Relaxed structures: R-3m NaYS2(10-14) on Fd-3m Ge(100)

1 cell of NaYS2(10-14) on 2 of Ge(100), with [1-210] along [011]; the film is strained by +1.1% and +0.1% in the plane and +0.0% along its normal. The learned potential PET-MAD placed the film on the substrate, for up to three pairs of terminations. DFT then relaxed up to 6 Å on each side of the interface, with the rest of the substrate held and the rest of the film rigid, and the same atoms of each slab alone.

The interface (32 Ge, 4 H, 7 Na, 14 S and 7 Y atoms), relaxed in r2SCAN+rVV10:
64
Lattice="4.0008 0 0 0 8.0016 0 0 0 56" pbc="T T F"
H 1.194 2.016 7.451
H 2.812 2.007 7.456
H 1.194 6.016 7.451
H 2.812 6.008 7.456
Ge 0.005 2.009 8.395
Ge 0.005 6.01 8.395
Ge 0.003 0.008 9.773
Ge 0.003 4.009 9.773
Ge 2.004 0.005 11.182
Ge 2.004 4.005 11.182
Ge 2.001 2.005 12.602
Ge 2.001 6.005 12.602
Ge 0 2 14.019
Ge 0 6.001 14.019
Ge 0 0 15.434
Ge 0 4.001 15.434
Ge 2 0 16.848
Ge 2 4.001 16.848
Ge 2 2 18.263
Ge 2 6.001 18.263
Ge 0 2 19.677
Ge 0 6.001 19.677
Ge 0 0 21.092
Ge 0 4.001 21.092
Ge 2 0 22.506
Ge 2 4.001 22.506
Ge 2 2 23.921
Ge 2 6.001 23.921
Ge 0 1.991 25.348
Ge 0.001 6.006 25.339
Ge 3.86 4.006 26.74
Ge 0.018 7.993 26.792
Ge 1.826 3.991 28.192
Ge 2.031 7.994 28.261
Ge 2.787 5.92 29.435
Ge 2.754 2.06 29.455
Y 3.816 3.961 31.495
Na 3.817 0.034 31.67
S 1.753 2.09 31.675
S 1.736 5.912 31.711
S 3.823 4.034 34.284
Y 1.826 5.897 34.436
Na 1.833 1.928 34.468
S 3.823 7.795 34.512
Na 3.822 3.857 37.236
S 1.823 5.976 37.167
Y 3.822 7.858 37.235
S 1.821 1.74 37.305
Y 1.822 1.82 40.046
Na 1.822 5.82 40.047
S 3.823 7.94 39.979
S 3.821 3.703 40.116
S 1.823 1.901 42.79
Y 3.822 3.783 42.857
S 1.821 5.667 42.928
Na 3.822 7.784 42.859
S 3.822 3.846 45.597
Na 1.821 1.752 45.693
Y 1.823 5.714 45.685
S 3.821 7.627 45.686
Y 3.824 7.803 48.321
S 1.823 5.88 48.411
Na 3.826 3.671 48.486
S 1.824 1.561 48.6

The strained slab of R-3m NaYS2(10-14) alone (7 Na, 14 S and 7 Y atoms), relaxed in r2SCAN+rVV10:
28
Lattice="4.0008 0 0 0 8.0016 0 0 0 30.24" pbc="T T F"
S 1.81 2.077 6.57
Na 3.813 7.983 6.676
Y 3.807 3.84 6.848
S 1.809 5.758 6.75
Na 1.807 1.895 9.475
S 3.808 4.023 9.483
Y 1.806 5.936 9.476
S 3.807 7.8 9.565
S 1.808 5.983 12.237
Na 3.808 3.863 12.306
Y 3.808 7.864 12.305
S 1.807 1.746 12.375
S 3.809 7.946 15.049
Y 1.808 1.826 15.116
Na 1.808 5.827 15.117
S 3.807 3.71 15.186
S 1.808 1.908 17.86
Y 3.808 3.789 17.927
Na 3.808 7.79 17.929
S 1.807 5.673 17.998
S 3.808 3.852 20.667
Na 1.807 1.758 20.763
Y 1.809 5.72 20.755
S 3.807 7.633 20.756
Y 3.81 7.809 23.391
S 1.809 5.886 23.481
Na 3.812 3.677 23.556
S 1.81 1.567 23.67
